Relaxed structures from a DFT study of interstitial H in amorphous In-Ga-Zn oxide (In:Ga:Zn = 3:1:2)

They can include metastable forms and reference structures, such as a clean host or a free molecule. Learned potentials proposed many of the starting structures, and made any amorphous part.

A periodic cell (Ga12HIn36O96Zn24, charge -1), relaxed in HSE06:
169
Lattice="12.9662 0 0 0 12.9662 0 0 0 12.9662" pbc="T T T"
Zn 4.516 6.969 0.044
Ga 0.688 0.449 0.108
O 6.837 8.637 0.164
Ga 8.931 11.743 0.223
In 10.539 2.027 0.389
O 8.793 3.087 0.42
In 12.103 5.43 0.644
Zn 7.394 1.791 0.764
Zn 3.995 0.045 0.946
O 0.979 4.531 0.854
O 5.955 5.822 0.933
Zn 8.756 4.857 1.115
O 4.94 11.13 1.084
O 2.147 0.518 1.221
O 5.638 2.609 1.235
O 12.656 12.264 1.154
In 10.9 9.352 1.264
O 7.629 12.765 1.332
Zn 4.755 4.363 1.431
In 0.745 10.543 1.549
In 3.515 9.658 1.677
O 11.76 7.319 1.761
O 4.516 7.921 1.841
O 1.543 8.497 1.785
O 9.794 11.215 1.825
In 6.851 7.619 1.935
O 10.598 4.779 1.957
O 9.132 8.439 1.991
O 10.384 1.337 2.422
H 7.647 2.087 2.643
Ga 1.668 4.244 2.554
O 3.355 5.013 2.638
O 8.168 5.947 2.595
In 6.013 11.81 2.733
O 4.427 0.48 2.841
Zn 0.448 7.36 2.893
O 12.059 10.209 2.918
O 2.339 10.895 2.923
In 11.414 12.358 2.893
Zn 8.651 0.481 3.046
In 10.076 6.813 2.956
O 6.914 9.812 2.984
Zn 10.202 3.23 3.119
In 2.153 0.609 3.28
In 5.825 2.021 3.298
O 1.448 2.637 3.426
O 0.505 5.456 3.366
In 4.02 6.703 3.634
In 8.932 10.081 3.582
O 6.115 7.034 3.87
O 6.934 0.254 4.061
O 0.009 0.144 4.172
In 7.162 5.082 4.204
O 8.62 3.467 4.258
O 9.713 12.046 4.26
O 5.551 3.766 4.424
Zn 2.024 9.55 4.387
O 10.042 8.534 4.552
Zn 12.897 2.065 4.66
O 11.456 3.375 4.657
O 10.803 5.939 4.665
O 0.562 8.224 4.702
O 3.779 8.6 4.657
In 5.963 9.095 4.738
Zn 11.855 9.363 4.724
O 5.171 11.11 4.667
Ga 12.38 4.984 4.753
O 2.569 0.469 5.292
O 3.702 6.052 5.613
O 7.741 10.352 5.557
In 6.729 12.186 5.84
In 9.618 3.884 5.944
O 1.708 10.793 5.853
In 3.587 11.715 5.87
O 8.079 5.663 5.956
O 11.679 10.677 6.11
O 0.309 5.577 6.22
In 4.356 4.24 6.301
In 10.144 7.069 6.253
In 0.243 12.249 6.257
Ga 0.511 7.373 6.413
In 9.992 11.924 6.373
O 0.288 2.494 6.516
O 6.148 8.035 6.555
O 8.301 0.133 6.817
O 4.349 2.241 6.816
In 4.025 7.842 6.775
In 2.227 1.868 6.878
O 11.86 8.025 7.005
O 11.497 0.189 7.052
O 5.111 12.539 7.107
Zn 7.919 9.436 7.242
O 10.4 5.191 7.278
Ga 7.065 6.505 7.262
O 1.951 7.957 7.403
O 3.843 10.069 7.363
O 8.768 7.763 7.548
O 5.701 5.141 7.574
O 9.842 2.585 7.652
O 2.411 3.863 7.653
Zn 1.925 9.947 7.722
Zn 11.869 1.909 7.818
O 1.422 0.229 7.902
Zn 0.544 4.564 7.871
O 9.55 10.552 8.065
Ga 8.677 1.243 8.211
In 11.527 9.751 8.178
In 5.322 1.324 8.398
O 0.368 10.708 8.423
O 7.186 2.228 8.714
O 6.71 10.065 8.692
Ga 10.366 4.28 8.845
O 4.375 7.551 8.849
In 4.879 11.105 8.861
O 12.102 3.64 8.981
O 0.521 6.227 9.147
O 7.155 6.621 9.146
Zn 9.084 7.357 9.449
Zn 2.789 3.462 9.492
In 2.384 7.104 9.469
O 9.048 0.044 9.605
In 5.262 5.586 9.584
In 0.435 12.418 9.608
O 5.967 12.689 9.588
In 8.306 10.933 9.804
O 11.892 1.128 9.903
O 10.454 5.987 9.906
O 11.434 8.555 9.934
O 3.045 11.527 9.909
O 4.027 1.998 9.961
In 6.159 8.387 10.004
O 3.263 5.277 10.082
O 9.224 3.62 10.191
Ga 12.114 6.847 10.174
O 11.539 11.486 10.315
Ga 7.549 2.962 10.383
O 8.265 8.83 10.455
Ga 10.584 0.043 10.634
O 1.909 8.784 10.585
Zn 3.186 0.33 10.813
In 12.517 2.862 10.945
O 1.478 3.354 10.897
O 6.262 4.187 10.899
O 4.936 9.903 10.97
Ga 3.064 10.125 11.121
O 5.52 6.889 11.308
O 1.336 0.07 11.386
Zn 11.448 9.89 11.355
Zn 6.385 12.917 11.422
Zn 9.762 4.988 11.506
O 6.993 1.773 11.694
O 7.568 11.415 11.819
O 12.743 6.641 11.936
In 4.992 2.566 11.958
In 2.161 4.875 12.087
Zn 6.826 5.719 12.144
O 4.592 0.472 12.178
O 11.274 4.03 12.208
O 9.938 0.196 12.372
Zn 8.572 8.417 12.363
O 8.684 6.208 12.514
O 2.69 6.808 12.486
O 9.812 9.973 12.489
In 1.174 8.175 12.576
Zn 6.039 10.282 12.622
O 12.476 1.797 12.794
O 3.806 3.938 12.766
O 12.582 9.558 12.924
O 2.462 10.156 12.871

A periodic cell (Ga12HIn36O96Zn24, charge -1), relaxed in r2SCAN:
169
Lattice="12.9662 0 0 0 12.9662 0 0 0 12.9662" pbc="T T T"
Ga 0.726 0.491 0.051
Zn 4.579 7.07 0.053
O 6.615 8.558 0.127
Ga 8.908 11.86 0.239
In 10.554 2.135 0.402
In 12.15 5.423 0.63
O 8.735 3.052 0.655
Zn 7.267 1.84 0.792
O 1.012 4.455 0.846
O 5.926 5.827 0.94
Zn 3.947 0.085 0.989
O 12.628 12.28 1.038
Zn 8.633 4.877 1.136
In 10.857 9.409 1.119
O 4.913 11.184 1.139
O 2.113 0.516 1.252
O 9.181 8.219 1.355
In 0.733 10.562 1.443
O 7.63 12.927 1.458
Zn 4.866 4.32 1.575
O 11.857 7.339 1.673
In 3.494 9.704 1.725
O 1.564 8.542 1.773
O 9.719 11.132 1.771
O 6.015 2.794 1.883
O 10.555 4.851 1.875
O 4.489 7.949 1.886
In 6.784 7.64 1.973
O 10.386 1.385 2.426
Ga 1.701 4.185 2.561
O 8.142 6.036 2.611
O 3.387 4.968 2.694
In 6.049 11.915 2.746
In 10.099 6.862 2.802
Zn 0.48 7.367 2.848
O 12.045 10.233 2.807
In 11.428 12.373 2.785
O 4.409 0.467 2.887
O 2.268 10.988 2.923
Zn 10.153 3.338 3.026
O 6.996 9.825 2.96
Zn 8.672 0.636 3.062
In 2.057 0.452 3.308
O 0.547 5.467 3.275
O 1.496 2.593 3.481
In 3.958 6.738 3.647
In 5.531 2.038 3.733
In 8.943 10.233 3.728
O 6.058 7.053 3.92
O 6.982 0.48 4.137
O 9.685 12.179 4.134
O 12.918 0.106 4.216
O 8.567 3.478 4.189
In 7.202 5.113 4.245
O 9.999 8.542 4.194
Zn 1.982 9.601 4.364
O 11.543 3.4 4.458
O 10.876 6.054 4.546
O 5.517 3.886 4.639
Ga 12.38 5.032 4.642
O 0.591 8.223 4.64
O 3.778 8.704 4.635
Zn 11.817 9.301 4.591
Zn 12.911 2.051 4.653
In 5.996 9.124 4.742
O 5.267 11.19 4.666
O 2.688 0.483 5.261
O 3.587 6.147 5.638
O 7.731 10.299 5.609
In 10.131 0.397 5.805
In 9.819 3.192 5.868
O 8.025 6.048 5.902
O 1.753 10.792 5.862
In 3.637 11.723 5.899
In 6.847 12.197 5.87
O 11.563 10.542 5.994
O 0.391 5.494 6.109
In 4.18 4.287 6.309
In 10.028 6.805 6.258
Ga 0.547 7.304 6.319
In 0.108 11.994 6.372
O 0.18 2.434 6.566
O 6.097 8.167 6.635
O 4.322 2.22 6.707
In 2.166 1.809 6.827
In 3.963 7.938 6.758
O 11.844 7.769 6.874
O 8.39 12.951 6.998
O 10.2 4.83 7.096
Ga 6.838 6.527 7.177
O 5.222 12.49 7.157
O 11.477 0 7.301
O 1.905 7.976 7.391
Zn 7.986 9.54 7.373
O 3.842 10.083 7.39
O 5.629 5.117 7.537
O 2.36 3.85 7.573
O 9.252 8.133 7.629
Zn 0.439 4.497 7.762
Zn 1.902 9.957 7.762
O 1.442 0.156 7.877
In 11.418 9.525 7.9
Zn 11.958 1.754 8.033
O 9.893 2.329 7.968
H 9.789 11.52 8.239
In 5.242 1.332 8.335
O 0.241 10.646 8.308
Ga 8.687 1.02 8.48
O 9.643 10.591 8.474
O 7.159 2.025 8.831
Ga 10.306 4.125 8.791
O 4.339 7.553 8.842
O 6.853 10.116 8.926
In 4.911 11.022 8.912
O 12.106 3.651 8.993
O 7.178 6.706 8.987
O 0.508 6.157 9.05
Zn 2.635 3.511 9.427
In 2.333 7.068 9.428
Zn 9.114 7.321 9.39
In 5.219 5.606 9.529
In 0.606 12.306 9.637
O 3.924 2.082 9.846
O 10.452 5.906 9.782
O 11.442 8.502 9.842
O 2.85 11.39 9.841
O 5.381 12.789 9.815
O 9.082 12.837 9.87
O 11.926 1.163 9.987
O 3.242 5.256 10.111
Ga 12.111 6.786 10.087
In 6.174 8.365 10.053
O 9.168 3.619 10.233
In 8.534 10.668 10.339
Ga 7.526 2.93 10.408
O 1.84 8.7 10.619
O 11.849 11.598 10.583
Zn 3.33 0.21 10.731
O 8.274 8.565 10.662
Ga 10.71 0.025 10.797
O 6.181 4.151 10.795
In 12.552 2.906 10.975
O 1.535 3.348 10.966
O 4.865 9.887 10.968
Ga 2.984 10.062 11.12
Zn 11.542 9.854 11.198
O 5.506 6.819 11.267
O 1.478 0.166 11.373
Zn 9.781 5.015 11.452
Zn 6.319 12.944 11.467
In 4.849 2.591 11.697
O 6.908 1.818 11.769
O 12.757 6.567 11.856
O 7.389 11.474 12.024
Zn 6.708 5.566 12.144
O 9.786 10.391 12.134
O 11.232 4.026 12.217
In 2.291 4.837 12.171
O 4.553 0.569 12.26
O 9.912 0.325 12.46
O 8.553 6.024 12.458
Zn 8.46 8.101 12.517
O 2.74 6.789 12.585
In 1.142 8.087 12.6
Zn 5.933 10.272 12.682
O 12.512 1.851 12.831
O 12.548 9.513 12.843
O 3.893 3.798 12.946
O 2.444 10.189 12.879

A periodic cell (Ga12HIn36O96Zn24, charge -1), relaxed in HSE06:
169
Lattice="12.9662 0 0 0 12.9662 0 0 0 12.9662" pbc="T T T"
Ga 0.753 0.501 0.059
Zn 4.526 7.035 0.059
O 6.634 8.56 0.159
Ga 8.926 11.85 0.213
In 10.585 2.091 0.415
In 12.134 5.428 0.629
Zn 7.291 1.842 0.791
O 8.806 3.01 0.853
O 0.992 4.474 0.863
O 5.899 5.818 0.928
Zn 3.961 0.085 1.003
O 12.668 12.284 1.042
Zn 8.657 4.891 1.129
In 10.892 9.397 1.165
O 4.918 11.176 1.154
O 2.131 0.534 1.274
O 9.237 8.203 1.308
In 0.756 10.562 1.432
O 7.64 12.915 1.454
Zn 4.84 4.309 1.567
O 11.87 7.336 1.689
O 1.56 8.541 1.748
In 3.493 9.697 1.714
O 9.734 11.125 1.746
O 6.001 2.787 1.853
O 10.56 4.891 1.887
O 4.464 7.939 1.887
In 6.737 7.607 1.967
O 10.442 1.342 2.43
Ga 1.692 4.208 2.576
O 8.13 6.055 2.609
O 3.382 4.979 2.701
In 10.093 6.874 2.799
O 12.08 10.255 2.8
In 6.044 11.914 2.755
In 11.471 12.367 2.789
O 4.444 0.481 2.899
Zn 0.484 7.383 2.859
O 2.283 10.963 2.912
Zn 8.713 0.576 3.032
Zn 10.11 3.328 2.988
O 6.982 9.842 2.97
In 2.062 0.498 3.321
O 0.566 5.488 3.311
O 1.49 2.61 3.479
In 5.597 2.039 3.707
In 3.962 6.732 3.664
In 8.92 10.252 3.699
O 6.05 7.059 3.914
O 7.006 0.461 4.131
O 10.017 8.601 4.102
O 9.727 12.152 4.134
O 12.945 0.119 4.21
O 8.559 3.501 4.188
In 7.21 5.121 4.253
O 11.526 3.431 4.424
Zn 1.989 9.611 4.376
Zn 12.89 2.074 4.639
O 5.54 3.864 4.642
Ga 12.355 5.057 4.636
O 10.879 6.119 4.559
O 3.779 8.687 4.646
Zn 11.808 9.317 4.585
O 0.585 8.239 4.655
In 5.987 9.129 4.743
O 5.266 11.193 4.674
O 2.704 0.5 5.263
O 3.608 6.129 5.644
O 7.72 10.299 5.601
In 10.121 0.4 5.796
In 9.824 3.151 5.833
O 8.009 6.04 5.91
O 1.779 10.827 5.861
In 3.655 11.746 5.902
In 6.85 12.193 5.866
O 11.626 10.528 6.018
O 0.339 5.515 6.123
In 4.202 4.278 6.318
In 10.028 6.751 6.306
Ga 0.513 7.32 6.328
In 0.125 12.007 6.379
O 0.175 2.428 6.553
O 6.073 8.158 6.619
O 4.305 2.231 6.749
In 2.153 1.821 6.822
In 3.954 7.929 6.757
O 11.813 7.778 6.909
O 8.398 12.915 6.997
O 10.178 4.779 7.078
Ga 6.837 6.542 7.186
O 5.237 12.5 7.155
O 11.482 12.962 7.264
O 1.895 7.98 7.381
Zn 7.989 9.534 7.364
O 3.859 10.097 7.389
O 5.622 5.128 7.548
O 2.349 3.842 7.578
O 9.155 8.052 7.613
Zn 1.921 9.962 7.739
Zn 0.437 4.506 7.767
O 1.435 0.183 7.889
In 11.474 9.553 7.92
Zn 11.951 1.743 8.022
O 9.887 2.304 7.985
H 9.745 11.464 8.203
In 5.231 1.327 8.344
O 0.278 10.664 8.321
Ga 8.689 0.994 8.471
O 9.641 10.537 8.456
O 7.153 1.987 8.832
Ga 10.294 4.093 8.775
O 4.313 7.558 8.837
O 6.845 10.111 8.931
In 4.913 11.021 8.917
O 12.092 3.655 8.996
O 7.13 6.709 9.006
O 0.501 6.175 9.063
Zn 2.648 3.516 9.436
In 2.321 7.071 9.428
Zn 9.078 7.312 9.395
In 5.195 5.624 9.527
In 0.637 12.315 9.647
O 10.443 5.915 9.767
O 11.457 8.525 9.838
O 5.369 12.786 9.816
O 9.096 12.799 9.848
O 3.938 2.089 9.864
O 2.863 11.384 9.859
O 11.921 1.166 9.986
O 3.232 5.27 10.11
Ga 12.093 6.801 10.082
In 6.158 8.368 10.059
O 9.137 3.642 10.208
In 8.524 10.655 10.329
Ga 7.502 2.948 10.37
O 1.854 8.681 10.647
O 11.883 11.606 10.57
O 8.252 8.561 10.67
Ga 10.717 0.006 10.778
Zn 3.354 0.207 10.751
O 6.158 4.156 10.774
O 1.497 3.38 10.949
In 12.531 2.904 10.969
O 4.869 9.881 10.973
Ga 2.991 10.051 11.128
Zn 11.544 9.874 11.211
O 5.474 6.836 11.271
O 1.497 0.172 11.38
Zn 9.795 5.012 11.426
Zn 6.337 0.004 11.458
In 4.861 2.597 11.703
O 6.93 1.855 11.77
O 12.703 6.585 11.864
O 7.386 11.482 12.014
Zn 6.681 5.583 12.127
O 9.783 10.433 12.078
O 11.216 4.004 12.229
In 2.266 4.814 12.179
O 4.579 0.588 12.276
O 9.914 0.333 12.435
O 8.534 5.979 12.443
Zn 8.454 8.079 12.519
O 2.69 6.757 12.594
In 1.115 8.073 12.603
Zn 5.951 10.272 12.694
O 12.529 1.848 12.821
O 3.875 3.789 12.929
O 12.543 9.516 12.856
O 2.455 10.201 12.882
